Relaxed structures from a DFT study of these cases:
- a Si dangling bond (backed by three N) with Al in place of the Si near the interface of SiO2 on Si3N4
- a Si dangling bond (backed by three N) near the interface of SiO2 on Si3N4

They can include metastable forms and reference structures, such as a clean host or a free molecule. Learned potentials proposed many of the starting structures, and made any amorphous part.

A periodic cell (AlH10N81O75Si96, charge -2), relaxed in HSE06:
263
Lattice="11.3 0 0 0 11.3 0 0.0291 0.0511 25.4063" pbc="T T T"
O 6.334 10.15 0.119
Si 6.889 8.626 0.238
N 1.821 6.489 0.342
Si 3.245 9.74 0.294
O 10.508 10.597 0.336
O 9.027 5.926 0.358
N 10.746 7.878 0.431
Si 9.669 2.27 0.71
O 5.017 5.93 0.793
N 4.22 8.38 0.805
O 11.118 2.97 0.945
N 1.704 9.283 0.863
Si 1.18 2.035 1.069
Si 6.154 4.813 1.094
N 3.817 11.157 1.058
N 8.339 3.119 1.296
Si 3.51 3.843 1.314
Si 5.547 10.926 1.264
Si 10.039 6.627 1.413
N 6.31 1.055 1.595
O 2.595 2.548 1.654
N 5.12 3.525 1.711
N 9.297 0.892 1.838
N 6.657 7.97 1.82
Si 10.65 11.143 1.897
N 11.236 5.521 1.993
Si 1.555 6.151 1.967
Si 7.809 1.619 2.077
N 0.706 0.895 2.214
N 2.739 4.971 2.313
N 7.143 5.297 2.429
Si 5.067 8.432 2.373
Si 1.343 9.209 2.569
Si 5.553 2.167 2.707
Si 8.073 3.912 2.817
N 11.02 9.78 2.846
N 5.244 10.075 2.774
N 9.186 7.121 2.888
Si 3.791 11.039 2.861
Si 7.432 6.938 2.957
H 10.31 9.067 2.964
N 1.515 7.559 3.067
N 7.103 2.562 3.402
Si 11.021 4.628 3.454
H 3.657 6.92 3.488
N 2.423 10.206 3.479
N 4.345 1.277 3.591
N 0.917 3.432 3.72
N 9.534 3.859 3.735
N 4.451 7.508 3.685
Si 0.748 1.701 3.84
Si 2.42 4.248 3.833
H 9.777 1.893 4.163
N 10.516 1.281 4.466
Si 9.7 6.72 4.529
N 11.209 6.004 4.623
N 6.872 7.398 4.566
N 2.466 5.675 4.703
Si 1.395 6.927 4.726
N 2.021 1.154 4.869
N 3.491 3.537 4.947
Si 3.58 1.875 5.08
N 8.474 5.562 5.093
Si 1.953 10.729 5.091
H 7.501 2.442 5.21
Si 5.292 7.227 5.164
Si 9.085 4.036 5.471
N 0.401 10.433 5.668
Si 10.359 0.317 5.823
N 9.319 7.78 5.825
N 8.163 2.693 5.947
Si 3.366 4.993 5.938
Si 7.836 6.867 5.914
N 4.92 5.681 5.991
H 5.646 10.724 6.092
N 1.92 7.693 6.198
N 3.145 10.137 6.181
N 9.004 10.665 6.273
H 10.873 5.05 6.422
N 5.128 8.301 6.539
N 4.273 1.531 6.607
N 10.209 4.332 6.675
Si 3.414 8.535 6.799
Si 4.438 11.111 6.822
Si 9.385 9.077 6.894
N 2.342 5.134 7.334
N 10.803 0.83 7.36
Si 5.859 5.263 7.401
N 7.048 6.564 7.374
Si 0.446 10.644 7.394
Si 7.549 2.463 7.542
N 6.146 3.546 7.552
Si 1.899 6.757 7.722
N 7.772 9.144 7.73
N 6.887 0.828 7.826
Si 8.082 10.883 7.759
Si 6.384 8.147 7.853
N 10.853 9.26 7.899
Si 4.758 2.55 8.023
N 1.701 0.2 8.177
N 0.65 3.122 8.237
Si 10.318 3.757 8.254
N 3.244 7.646 8.288
Si 0.574 1.46 8.531
N 8.986 2.685 8.518
N 4.387 10.746 8.499
Si 2.025 4.016 8.607
N 3.355 3.062 8.843
N 4.978 5.517 8.821
N 0.632 6.92 8.878
Si 5.731 0.344 9.142
N 8.923 11.143 9.227
Si 0.348 8.59 9.257
Si 4.36 6.98 9.427
Si 2.774 10.909 9.384
N 5.669 8.119 9.456
N 5.281 1.887 9.57
H 5.299 4.913 9.567
N 10.238 4.882 9.562
Si 9.449 1.451 9.664
N 1.812 9.488 9.816
N 11.108 1.346 10.065
N 1.762 4.837 10.102
Si 0.291 5.74 10.164
H 9.605 4.545 10.275
N 6.464 10.628 10.273
Si 3.736 2.19 10.358
N 2.948 0.75 10.576
Si 8.033 11.165 10.687
N 10.928 8.736 10.771
Si 5.854 9.134 10.835
N 8.348 1.563 10.97
N 3.904 6.464 11.005
Si 2.967 4.974 11.295
Si 1.167 9.32 11.411
N 3.735 3.452 11.635
Si 0.661 1.289 11.669
N 11.189 6.196 11.797
Al 10.117 7.659 11.896
O 7.027 8.709 11.92
N 4.455 9.132 11.898
Si 3.73 7.609 12.28
N 0.851 10.725 12.255
N 8.577 10.775 12.284
N 2.022 8.018 12.357
Si 8.86 1.203 12.555
N 10.443 1.665 12.736
O 2.282 5.407 12.725
Si 1.175 6.59 12.871
O 5.568 4.669 13.013
Si 7.34 9.916 13.025
N 5.975 11.019 13.051
Si 4.413 3.507 13.25
Si 4.494 10.211 13.295
N 9.503 8.242 13.442
H 9.936 9.151 13.584
O 3.18 11.097 13.554
O 7.785 1.683 13.698
O 5.173 2.164 13.656
N 4.613 7.016 13.75
Si 1.585 10.799 13.754
Si 6.309 1.108 13.985
Si 5.951 5.924 13.952
O 7.397 6.726 13.956
Si 11.294 1.927 14.132
O 0.97 3.206 14.333
O 0.805 6.865 14.449
O 0.832 0.612 14.644
O 3.461 3.757 14.602
Si 8.31 7.955 14.59
N 7.439 9.432 14.691
O 1.413 9.46 14.667
N 4.732 9.51 14.899
Si 4.429 7.885 15.225
O 10.17 2.161 15.288
Si 2.124 3.331 15.443
O 6.136 5.146 15.381
Si 1.454 8.038 15.385
O 6.218 0.502 15.508
Si 6.144 10.165 15.638
O 2.957 7.606 15.799
O 8.969 7.768 16.06
O 2.331 1.915 16.282
O 5.521 7.384 16.36
O 1.486 4.409 16.548
Si 6.234 5.972 16.753
O 0.76 8.224 16.844
Si 10.196 1.979 16.855
O 10.381 5.767 16.881
O 8.707 1.525 17.231
Si 9.19 6.771 17.296
O 6.057 9.94 17.267
O 0.022 0.94 17.353
Si 1.627 0.892 17.368
Si 0.137 4.67 17.437
O 7.709 6.095 17.43
O 1.922 10.566 17.478
O 10.551 3.345 17.625
O 5.371 5.12 17.786
Si 1.175 9.228 18.05
O 4.636 2.762 18.388
Si 7.912 1.775 18.586
O 7.212 3.235 18.615
Si 5.784 10.746 18.639
Si 5.738 3.893 18.746
O 9.586 7.486 18.72
O 11.059 9.661 18.725
O 4.334 0.134 18.822
O 6.787 0.675 18.755
O 2.218 1.533 18.75
O 0.51 5.143 18.931
Si 3.775 1.619 19.143
O 2.054 8.379 19.164
Si 9.947 8.836 19.553
O 8.977 1.517 19.767
O 8.549 9.603 19.795
O 6.012 9.819 19.962
O 5.693 4.599 20.197
O 3.818 6.576 20.215
Si 0.7 4.989 20.513
Si 2.477 7.479 20.458
O 3.88 2.116 20.68
O 1.8 3.821 20.727
O 1.302 6.446 20.948
Si 7.352 9.839 20.87
Si 4.81 5.615 21.084
O 10.585 8.755 21.061
Si 8.934 0.986 21.283
O 10.628 4.552 21.32
Si 3.098 3.255 21.505
O 7.641 11.31 21.545
O 10.217 0.068 21.627
O 2.857 8.477 21.693
O 3.947 4.56 21.968
O 5.785 6.522 21.978
O 7.27 8.691 22.011
O 8.948 2.395 22.091
Si 10.829 9.964 22.139
O 1.108 10.273 22.367
Si 10.033 3.545 22.482
O 2.647 2.471 22.818
Si 6.81 7.385 22.872
O 11.285 2.686 23.008
Si 2.185 9.216 22.952
O 8.09 6.466 23.267
O 10.142 9.47 23.509
Si 1.403 2.946 23.695
O 9.339 4.327 23.718
O 1.45 4.623 23.772
O 1.285 8.154 23.786
O 3.692 6.552 24.009
O 3.229 9.83 24.043
Si 8.344 5.37 24.448
N 6.127 7.781 24.39
Si 2.555 5.511 24.584
H 9.578 1.832 24.746
O 1.506 1.883 24.911
O 6.937 4.773 25.027
Si 4.721 7.17 25.139
Si 9.978 9.276 25.099
O 3.38 4.245 25.17
O 8.461 8.879 25.347
Si 1.099 8.005 25.382

A periodic cell (AlH10N81O75Si96, charge -3, net moment 1 μB), relaxed in HSE06:
263
Lattice="11.3 0 0 0 11.3 0 0.0291 0.0511 25.4063" pbc="T T T"
O 6.332 10.145 0.124
Si 6.888 8.622 0.246
N 1.821 6.486 0.347
Si 3.242 9.733 0.301
O 10.506 10.594 0.336
O 9.027 5.924 0.36
N 10.743 7.872 0.433
Si 9.666 2.264 0.706
O 5.016 5.927 0.793
N 4.22 8.376 0.812
O 11.114 2.965 0.939
N 1.701 9.279 0.866
Si 1.176 2.03 1.069
Si 6.152 4.809 1.095
N 3.814 11.151 1.061
N 8.334 3.114 1.287
Si 3.506 3.839 1.315
Si 5.542 10.921 1.268
Si 10.038 6.622 1.422
N 6.304 1.051 1.589
O 2.594 2.54 1.647
N 5.117 3.521 1.706
N 9.291 0.887 1.832
N 6.657 7.965 1.825
Si 10.647 11.14 1.9
N 11.236 5.515 1.993
Si 1.553 6.147 1.974
Si 7.803 1.616 2.071
N 0.701 0.891 2.212
N 2.735 4.963 2.313
N 7.142 5.292 2.426
Si 5.067 8.427 2.383
Si 1.341 9.204 2.576
Si 5.548 2.163 2.705
Si 8.072 3.907 2.811
N 11.017 9.774 2.844
N 5.242 10.072 2.776
N 9.185 7.113 2.895
Si 3.788 11.036 2.869
Si 7.432 6.932 2.966
H 10.306 9.066 2.982
N 1.514 7.554 3.068
N 7.099 2.559 3.391
Si 11.018 4.624 3.459
H 3.653 6.922 3.501
N 2.42 10.202 3.481
N 4.342 1.276 3.591
N 0.914 3.425 3.716
N 9.529 3.854 3.724
N 4.454 7.502 3.692
Si 0.743 1.694 3.848
Si 2.418 4.242 3.838
H 9.77 1.875 4.176
N 10.513 1.262 4.466
Si 9.7 6.713 4.545
N 11.21 5.999 4.621
N 6.872 7.385 4.57
N 2.468 5.673 4.699
Si 1.397 6.924 4.735
N 2.02 1.146 4.867
N 3.486 3.532 4.951
Si 3.577 1.87 5.09
N 8.479 5.553 5.105
Si 1.952 10.721 5.104
H 7.47 2.442 5.207
Si 5.293 7.22 5.178
Si 9.08 4.016 5.465
N 0.402 10.417 5.672
Si 10.362 0.301 5.834
N 9.317 7.775 5.833
N 8.143 2.682 5.934
Si 3.359 4.993 5.948
Si 7.836 6.859 5.925
N 4.918 5.672 5.996
H 5.643 10.718 6.105
N 1.921 7.693 6.195
N 3.153 10.132 6.177
N 9.003 10.655 6.277
H 10.896 4.989 6.407
N 5.131 8.295 6.544
N 4.274 1.527 6.609
N 10.235 4.262 6.639
Si 3.416 8.53 6.804
Si 4.436 11.107 6.838
Si 9.385 9.069 6.917
N 2.331 5.137 7.331
N 10.812 0.817 7.362
Si 5.854 5.257 7.415
N 7.045 6.556 7.379
Si 0.443 10.622 7.408
Si 7.547 2.449 7.54
N 6.148 3.541 7.556
Si 1.884 6.763 7.735
N 7.766 9.141 7.73
N 6.876 0.82 7.825
Si 8.078 10.879 7.767
Si 6.386 8.141 7.875
N 10.847 9.247 7.912
Si 4.763 2.545 8.032
N 1.706 0.179 8.176
N 0.672 3.096 8.224
Si 10.337 3.716 8.24
N 3.242 7.645 8.285
Si 0.584 1.44 8.541
N 8.986 2.661 8.493
N 4.379 10.745 8.512
Si 2.027 4.013 8.608
N 3.365 3.07 8.837
N 4.972 5.521 8.829
N 0.635 6.925 8.885
Si 5.726 0.336 9.154
N 8.921 11.146 9.227
Si 0.326 8.582 9.303
Si 4.349 6.986 9.438
Si 2.757 10.896 9.409
N 10.292 4.809 9.531
N 5.657 8.123 9.463
N 5.277 1.881 9.579
H 5.291 4.922 9.58
Si 9.446 1.456 9.672
N 1.804 9.489 9.845
H 9.391 5.01 9.943
N 11.109 1.334 10.068
N 1.762 4.824 10.095
Si 0.285 5.726 10.177
N 6.465 10.621 10.275
Si 3.729 2.203 10.361
N 2.92 0.774 10.571
Si 8.035 11.159 10.691
N 10.926 8.707 10.816
Si 5.848 9.131 10.853
N 8.337 1.563 10.966
N 3.88 6.478 11.008
Si 2.941 4.99 11.31
Si 1.119 9.306 11.44
N 3.728 3.466 11.638
Si 0.652 1.272 11.682
Al 9.811 7.507 11.67
N 11.201 6.196 11.769
N 4.439 9.142 11.899
O 6.991 8.717 11.955
Si 3.701 7.622 12.29
N 0.849 10.742 12.264
N 8.575 10.786 12.285
N 2.013 8.046 12.398
Si 8.85 1.209 12.554
N 10.432 1.666 12.735
O 2.269 5.442 12.734
Si 1.122 6.62 12.851
O 5.573 4.679 13.011
Si 7.362 9.91 13.038
N 5.982 11.019 13.064
Si 4.419 3.519 13.245
Si 4.498 10.213 13.298
N 9.489 8.194 13.355
H 10.067 9.012 13.508
O 3.184 11.098 13.566
O 7.78 1.694 13.702
O 5.171 2.171 13.656
N 4.608 7.023 13.752
Si 1.586 10.812 13.758
Si 6.307 1.111 13.987
Si 5.95 5.937 13.951
O 7.383 6.738 14.011
Si 11.313 1.943 14.107
O 0.972 3.233 14.339
O 0.78 6.879 14.451
O 3.47 3.769 14.602
Si 8.358 7.966 14.553
O 0.851 0.638 14.652
N 7.464 9.442 14.705
O 1.395 9.488 14.693
N 4.742 9.515 14.906
Si 4.424 7.891 15.223
O 10.188 2.174 15.277
Si 2.133 3.348 15.436
O 6.1 5.145 15.385
Si 1.441 8.046 15.37
O 6.221 0.51 15.516
Si 6.163 10.167 15.628
O 2.947 7.624 15.793
O 9.024 7.799 16.038
O 2.347 1.933 16.284
O 5.499 7.39 16.378
O 1.504 4.42 16.558
Si 6.238 5.988 16.739
Si 10.213 1.989 16.838
O 0.765 8.228 16.848
O 10.394 5.773 16.881
O 8.724 1.534 17.229
Si 9.208 6.795 17.264
O 6.076 9.946 17.267
Si 1.639 0.902 17.356
O 0.034 0.951 17.354
Si 0.147 4.677 17.43
O 7.724 6.122 17.394
O 1.934 10.577 17.484
O 10.563 3.351 17.622
O 5.409 5.14 17.81
Si 1.184 9.236 18.042
O 4.659 2.775 18.395
Si 7.933 1.778 18.584
O 7.236 3.24 18.634
Si 5.8 10.754 18.629
O 2.233 1.541 18.744
O 9.593 7.497 18.707
O 11.075 9.672 18.734
O 4.353 0.146 18.822
O 6.807 0.681 18.763
Si 5.764 3.903 18.753
O 0.514 5.147 18.931
Si 3.788 1.629 19.135
O 2.062 8.386 19.168
Si 9.957 8.839 19.544
O 8.998 1.512 19.767
O 8.559 9.608 19.801
O 6.02 9.827 19.96
O 5.705 4.594 20.214
O 3.823 6.576 20.216
Si 0.702 4.993 20.509
Si 2.482 7.481 20.454
O 3.882 2.122 20.678
O 1.797 3.822 20.732
O 1.308 6.448 20.949
Si 7.358 9.843 20.868
Si 4.814 5.615 21.085
O 10.587 8.752 21.06
Si 8.943 0.985 21.283
O 10.63 4.558 21.321
Si 3.098 3.257 21.503
O 7.649 11.311 21.549
O 10.223 0.066 21.64
O 2.862 8.472 21.698
O 3.944 4.563 21.969
O 5.783 6.525 21.985
O 7.269 8.694 22.012
O 8.952 2.396 22.089
Si 10.831 9.956 22.14
O 1.109 10.265 22.373
Si 10.035 3.549 22.48
O 2.648 2.473 22.818
Si 6.81 7.39 22.875
O 11.286 2.689 23.006
Si 2.186 9.208 22.956
O 8.09 6.47 23.27
O 10.143 9.46 23.51
Si 1.403 2.947 23.695
O 9.336 4.329 23.715
O 1.449 4.624 23.774
O 1.285 8.146 23.791
O 3.691 6.552 24.012
O 3.23 9.822 24.048
N 6.127 7.781 24.394
Si 8.343 5.371 24.45
Si 2.554 5.511 24.588
H 9.576 1.826 24.741
O 1.503 1.881 24.908
O 6.935 4.774 25.025
Si 4.72 7.17 25.143
Si 9.978 9.271 25.102
O 3.38 4.243 25.169
O 8.46 8.877 25.347
Si 1.096 8 25.387

A periodic cell (AlH10N81O75Si96, charge -4), relaxed in HSE06:
263
Lattice="11.3 0 0 0 11.3 0 0.0291 0.0511 25.4063" pbc="T T T"
O 6.33 10.143 0.128
N 1.816 6.481 0.349
Si 6.886 8.62 0.251
Si 3.239 9.728 0.307
O 10.502 10.591 0.335
O 9.027 5.921 0.359
N 10.739 7.867 0.432
Si 9.659 2.258 0.707
O 5.017 5.923 0.79
N 4.218 8.372 0.816
O 11.109 2.959 0.93
N 1.697 9.275 0.868
Si 1.17 2.024 1.068
Si 6.151 4.804 1.096
N 3.811 11.146 1.064
N 8.329 3.111 1.286
Si 3.501 3.834 1.317
Si 5.537 10.916 1.273
Si 10.034 6.619 1.429
N 6.299 1.048 1.588
O 2.592 2.533 1.637
N 5.114 3.516 1.703
N 9.284 0.882 1.829
N 6.656 7.961 1.826
Si 10.642 11.137 1.904
N 11.231 5.509 1.994
Si 1.549 6.142 1.979
Si 7.797 1.615 2.073
N 0.695 0.887 2.21
N 2.729 4.956 2.312
N 7.141 5.289 2.424
Si 5.066 8.421 2.391
Si 1.339 9.199 2.582
Si 5.541 2.159 2.708
Si 8.069 3.904 2.814
N 11.012 9.768 2.839
N 5.24 10.068 2.779
N 9.182 7.11 2.897
Si 3.784 11.031 2.877
Si 7.43 6.927 2.974
H 10.301 9.066 3
N 1.511 7.548 3.067
N 7.092 2.558 3.389
Si 11.013 4.621 3.466
H 3.647 6.922 3.51
N 2.417 10.197 3.483
N 4.338 1.271 3.592
N 0.91 3.419 3.712
N 9.524 3.849 3.723
N 4.455 7.495 3.695
Si 2.415 4.237 3.843
Si 0.738 1.689 3.855
H 9.766 1.87 4.198
N 10.509 1.247 4.467
N 11.207 5.995 4.619
Si 9.699 6.714 4.556
N 6.868 7.382 4.569
N 2.466 5.668 4.699
Si 1.395 6.92 4.742
N 2.018 1.14 4.865
N 3.483 3.527 4.951
Si 3.573 1.867 5.099
N 8.476 5.553 5.103
Si 1.95 10.715 5.114
H 7.447 2.453 5.215
Si 5.29 7.215 5.191
Si 9.073 4.014 5.471
N 0.401 10.405 5.673
Si 10.362 0.287 5.843
N 9.313 7.775 5.837
N 8.13 2.684 5.933
Si 7.832 6.86 5.931
Si 3.352 4.988 5.96
N 4.913 5.665 5.998
H 5.639 10.715 6.118
N 1.916 7.694 6.192
N 3.158 10.13 6.174
N 9.002 10.646 6.28
H 10.893 4.98 6.416
N 5.128 8.292 6.547
N 4.272 1.524 6.612
N 10.238 4.244 6.633
Si 3.415 8.524 6.807
Si 9.38 9.058 6.943
Si 4.433 11.105 6.851
N 2.315 5.139 7.331
N 10.818 0.806 7.363
Si 5.848 5.254 7.425
N 7.036 6.552 7.375
Si 0.441 10.606 7.418
Si 7.546 2.445 7.548
N 6.146 3.539 7.563
Si 1.868 6.766 7.744
N 7.75 9.143 7.72
N 6.868 0.82 7.829
Si 8.071 10.877 7.768
Si 6.387 8.133 7.895
N 10.843 9.239 7.921
Si 4.76 2.548 8.04
N 1.708 0.166 8.171
N 0.677 3.08 8.216
Si 10.341 3.705 8.244
N 3.234 7.642 8.28
Si 0.59 1.429 8.546
N 8.991 2.639 8.479
N 4.372 10.75 8.524
Si 2.017 4.016 8.616
N 3.363 3.078 8.835
N 4.964 5.525 8.835
N 0.627 6.926 8.888
Si 5.724 0.334 9.164
N 8.922 11.14 9.221
Si 0.3 8.572 9.335
Si 4.336 6.989 9.442
Si 2.744 10.89 9.422
N 10.296 4.782 9.524
N 5.635 8.131 9.465
N 5.264 1.877 9.587
H 5.321 4.957 9.595
Si 9.446 1.451 9.675
H 9.404 5.202 9.805
N 1.804 9.487 9.858
N 11.113 1.324 10.072
N 1.75 4.82 10.097
Si 0.259 5.726 10.188
N 6.465 10.613 10.278
Si 3.715 2.215 10.362
N 2.881 0.797 10.566
Si 8.042 11.138 10.689
N 10.931 8.702 10.852
Si 5.843 9.125 10.862
N 8.33 1.55 10.96
N 3.86 6.487 11.008
Si 2.919 5.001 11.319
Al 9.628 7.431 11.489
Si 1.108 9.301 11.454
N 3.715 3.474 11.64
Si 0.647 1.252 11.692
N 11.202 6.196 11.768
N 4.42 9.151 11.895
O 6.945 8.712 11.991
Si 3.687 7.628 12.294
N 0.861 10.752 12.272
N 8.573 10.785 12.287
N 2.012 8.063 12.431
Si 8.838 1.206 12.55
N 10.421 1.657 12.729
O 2.27 5.462 12.75
Si 1.095 6.633 12.844
O 5.579 4.679 13.006
Si 7.382 9.889 13.048
N 5.991 11.011 13.077
Si 4.424 3.524 13.237
N 9.425 8.185 13.264
Si 4.505 10.21 13.296
H 10.056 8.969 13.377
O 5.169 2.17 13.647
O 3.198 11.107 13.574
O 7.776 1.696 13.704
N 4.612 7.025 13.748
Si 1.598 10.823 13.764
Si 5.953 5.938 13.946
Si 6.303 1.109 13.986
Si 0.043 1.954 14.068
O 7.374 6.737 14.08
O 0.979 3.257 14.344
O 0.757 6.896 14.455
Si 8.383 7.972 14.529
O 3.484 3.774 14.604
O 0.873 0.657 14.659
N 7.477 9.446 14.724
O 1.4 9.512 14.716
N 4.744 9.514 14.91
Si 4.425 7.889 15.217
O 10.214 2.181 15.257
Si 2.146 3.36 15.429
O 6.065 5.134 15.386
Si 1.44 8.054 15.359
O 6.215 0.517 15.522
Si 6.169 10.169 15.619
O 2.945 7.624 15.785
O 9.084 7.82 16.011
O 2.363 1.948 16.287
O 5.488 7.392 16.387
O 1.527 4.429 16.565
Si 6.247 5.997 16.72
Si 10.231 1.996 16.812
O 10.412 5.778 16.877
O 0.777 8.233 16.853
O 8.741 1.547 17.218
Si 9.23 6.812 17.232
Si 1.649 0.912 17.345
O 6.08 9.949 17.266
O 0.044 0.957 17.352
Si 0.162 4.681 17.42
O 7.745 6.141 17.352
O 1.947 10.587 17.492
O 10.581 3.353 17.611
O 5.45 5.159 17.831
Si 1.195 9.243 18.037
O 4.677 2.788 18.399
Si 7.954 1.778 18.574
O 7.257 3.241 18.648
Si 5.812 10.761 18.62
O 2.244 1.551 18.739
O 9.601 7.504 18.692
O 11.088 9.679 18.741
O 4.369 0.161 18.824
O 6.827 0.682 18.759
Si 5.787 3.911 18.757
O 0.519 5.148 18.93
Si 3.798 1.642 19.128
O 2.071 8.394 19.173
Si 9.965 8.839 19.534
O 9.017 1.503 19.76
O 8.568 9.608 19.802
O 6.026 9.835 19.958
O 5.716 4.589 20.228
O 3.828 6.574 20.217
Si 0.704 4.995 20.504
Si 2.487 7.482 20.452
O 3.886 2.129 20.676
O 1.796 3.822 20.736
O 1.313 6.449 20.949
Si 7.363 9.844 20.863
Si 4.818 5.614 21.086
O 10.589 8.747 21.057
Si 8.953 0.982 21.276
O 10.631 4.562 21.32
Si 3.099 3.259 21.502
O 7.657 11.312 21.547
O 10.23 0.064 21.644
O 2.867 8.466 21.703
O 3.944 4.565 21.97
O 5.782 6.527 21.988
O 7.268 8.697 22.011
O 8.957 2.396 22.081
Si 10.833 9.949 22.139
O 1.112 10.258 22.374
Si 10.036 3.55 22.475
O 2.65 2.474 22.817
Si 6.81 7.393 22.877
O 11.287 2.691 23.003
Si 2.188 9.2 22.96
O 8.089 6.472 23.272
O 10.145 9.455 23.51
Si 1.404 2.946 23.696
O 9.333 4.329 23.709
O 1.449 4.622 23.774
O 1.284 8.141 23.794
O 3.689 6.551 24.015
O 3.229 9.817 24.053
N 6.124 7.782 24.395
Si 8.342 5.371 24.451
Si 2.552 5.509 24.592
H 9.563 1.826 24.74
O 1.498 1.876 24.905
O 6.934 4.772 25.022
Si 4.719 7.168 25.147
Si 9.977 9.267 25.103
O 3.378 4.24 25.17
O 8.456 8.877 25.341
Si 1.093 7.995 25.392
